Relaxed structures: MgI2 on SnSe

In the stack, the two sheets are strained by up to about 3% to share a cell.

The stack (I30Mg15Se24Sn24), relaxed in r2SCAN+rVV10:
93
Lattice="12.3623 0 0 1.7037 18.1704 0 0 0 23.9134" pbc="T T F"
Sn 6.316 2.916 7.021
Sn 12.499 2.917 7.028
Sn 3.509 5.946 7.006
Sn 9.691 5.944 7.029
Sn 6.88 8.97 7.002
Sn 13.071 8.976 7.004
Sn 4.074 11.999 6.975
Sn 10.267 12.001 7.015
Sn 7.454 15.028 7.017
Sn 13.636 15.032 6.992
Sn 4.645 18.057 7.017
Sn 10.83 18.06 7.02
Se 6.336 0.119 7.241
Se 0.72 6.173 7.214
Se 10.278 9.198 7.182
Se 1.285 12.232 7.209
Se 7.475 12.23 7.211
Se 10.843 15.261 7.2
Se 0.152 0.117 7.267
Se 3.526 3.146 7.26
Se 9.709 3.144 7.261
Se 6.903 6.174 7.266
Se 4.093 9.202 7.251
Se 4.665 15.26 7.259
Se 4.366 12.228 9.64
Se 3.243 0.111 9.693
Se 9.421 0.112 9.704
Se 0.436 3.148 9.707
Se 6.614 3.147 9.701
Se 3.803 6.181 9.683
Se 9.994 6.177 9.707
Se 0.998 9.202 9.685
Se 7.183 9.202 9.67
Se 10.563 12.217 9.699
Se 7.758 15.242 9.695
Se 1.561 15.253 9.668
Sn 3.227 2.917 9.936
Sn 9.404 2.921 9.936
Sn 6.593 5.951 9.941
Sn 12.794 5.964 9.892
Sn 3.797 8.979 9.927
Sn 9.982 8.994 9.857
Sn 7.157 12.006 9.879
Sn 13.372 12.004 9.886
Sn 4.349 15.024 9.928
Sn 10.563 15.022 9.875
Sn 7.739 18.042 9.913
Sn 13.916 18.058 9.94
I 2.335 1.378 13.546
I 4.342 5.013 13.54
I 6.331 8.647 13.545
I 4.19 12.287 13.548
I 2.062 15.926 13.549
I 6.194 15.922 13.548
I 6.465 1.407 13.554
I 10.598 1.379 13.552
I 8.457 5.006 13.552
I 12.571 4.994 13.571
I 2.197 8.631 13.554
I 10.454 8.631 13.586
I 8.334 12.287 13.562
I 12.411 12.289 13.58
I 10.294 15.945 13.577
Mg 4.424 0.17 15.215
Mg 8.549 0.194 15.229
Mg 2.317 3.792 15.23
Mg 6.394 3.8 15.239
Mg 10.537 3.798 15.236
Mg 4.307 7.431 15.221
Mg 8.412 7.416 15.232
Mg 2.157 11.057 15.222
Mg 6.283 11.077 15.228
Mg 4.135 14.719 15.222
Mg 8.277 14.696 15.249
Mg 12.393 14.725 15.24
Mg 0.309 0.168 15.258
Mg 12.521 7.403 15.25
Mg 10.365 11.076 15.255
I 0.262 2.588 16.912
I 4.373 2.582 16.914
I 8.498 2.593 16.91
I 2.256 6.217 16.9
I 6.367 6.218 16.911
I 10.485 6.213 16.922
I 8.347 9.849 16.911
I 4.238 9.857 16.898
I 12.477 9.855 16.901
I 2.105 13.492 16.9
I 6.223 13.494 16.9
I 10.349 13.497 16.92
I 4.097 17.126 16.907
I 8.21 17.135 16.904
I 12.331 17.129 16.912
